Relaxed surfaces of MgCd4O5 (I-4)

Miller indices refer to the conventional cell with roughly a = 8.0 Å, c = 5.0 Å. A slab's termination, or an adsorbate's site, needn't be the most stable one. Unless it was free, the lattice is the bulk crystal's, which may come from another functional.

A (210) slab (20 Cd, 5 Mg and 25 O atoms), relaxed in r2SCAN:
50
Lattice="4.9821 0 0 0 17.5062 0 0 0 21.6588" pbc="T T F"
O 3.753 14.007 7.237
O 3.679 0.028 7.269
O 3.529 7.124 7.33
O 3.552 10.32 7.38
O 3.828 3.523 7.49
Cd 2.682 5.249 7.542
Cd 2.743 12.217 7.463
Cd 2.645 15.747 7.512
Cd 2.645 1.811 7.556
Mg 2.593 8.725 7.571
Cd 4.949 6.973 8.983
O 1.287 8.719 8.98
Cd 4.949 10.465 9.042
O 1.212 12.261 9.034
Cd 4.939 0.015 9.058
O 1.099 1.881 9.083
Mg 4.969 3.5 9.072
O 1.111 5.11 9.071
Cd 4.952 14.053 9.08
O 1.298 15.793 9.218
O 3.825 3.477 10.701
Cd 2.47 1.748 10.819
Cd 2.462 5.21 10.808
O 3.718 7.002 10.829
Cd 2.47 12.257 10.84
O 3.589 14.147 10.829
Mg 2.445 15.756 10.829
O 3.589 17.364 10.83
Cd 2.462 8.795 10.85
O 3.825 10.528 10.958
O 1.298 15.718 12.441
O 1.212 1.744 12.625
Cd 4.949 3.54 12.617
O 1.111 8.895 12.588
Mg 4.969 10.505 12.586
O 1.099 12.124 12.576
Cd 4.939 13.99 12.601
Cd 4.952 17.458 12.579
O 1.287 5.286 12.679
Cd 4.949 7.032 12.676
Mg 2.593 5.28 14.088
Cd 2.682 8.756 14.117
Cd 2.645 12.194 14.103
Cd 2.645 15.764 14.146
Cd 2.743 1.788 14.196
O 3.828 10.482 14.169
O 3.552 3.685 14.278
O 3.529 6.881 14.329
O 3.679 13.977 14.39
O 3.753 17.504 14.422

A (210) slab with H added as an adsorbate (20 Cd, 1 H, 5 Mg and 25 O atoms), relaxed in r2SCAN with the first 30 atoms held:
51
Lattice="4.9821 0 0 0 17.5062 0 0 0 21.6588" pbc="T T F"
O 3.679 0.028 6.019
O 3.753 14.007 5.987
O 3.529 7.124 6.08
O 3.552 10.32 6.13
O 3.828 3.523 6.24
Cd 2.743 12.217 6.213
Cd 2.645 1.811 6.306
Cd 2.682 5.249 6.292
Mg 2.593 8.725 6.321
Cd 2.645 15.747 6.262
Cd 4.949 6.973 7.733
O 1.287 8.719 7.73
Cd 4.939 0.015 7.808
O 1.099 1.881 7.833
Mg 4.969 3.5 7.822
O 1.111 5.11 7.821
Cd 4.949 10.465 7.792
O 1.212 12.261 7.784
Cd 4.952 14.053 7.83
O 1.298 15.793 7.968
O 3.825 3.477 9.451
Cd 2.47 1.748 9.569
Cd 2.462 5.21 9.558
O 3.718 7.002 9.579
Cd 2.462 8.795 9.6
Cd 2.47 12.257 9.59
O 3.589 14.147 9.579
Mg 2.445 15.756 9.579
O 3.589 17.364 9.58
O 3.825 10.528 9.708
O 1.294 15.699 11.2
Cd 0.012 3.528 11.348
Mg 4.961 10.496 11.332
O 1.056 12.155 11.341
Cd 4.925 14.008 11.272
Cd 4.947 17.493 11.307
O 1.27 1.721 11.427
O 1.321 5.284 11.45
Cd 0.004 7.028 11.402
O 1.139 8.922 11.374
Mg 2.655 5.272 12.834
Cd 2.539 12.062 12.843
Cd 2.726 8.742 12.877
Cd 2.518 15.956 12.901
Cd 2.821 1.775 12.984
O 3.618 3.677 13.035
O 3.884 10.507 12.977
O 3.588 6.881 13.086
O 3.581 14 13.222
O 3.872 17.471 13.258
H 4.153 13.986 14.002
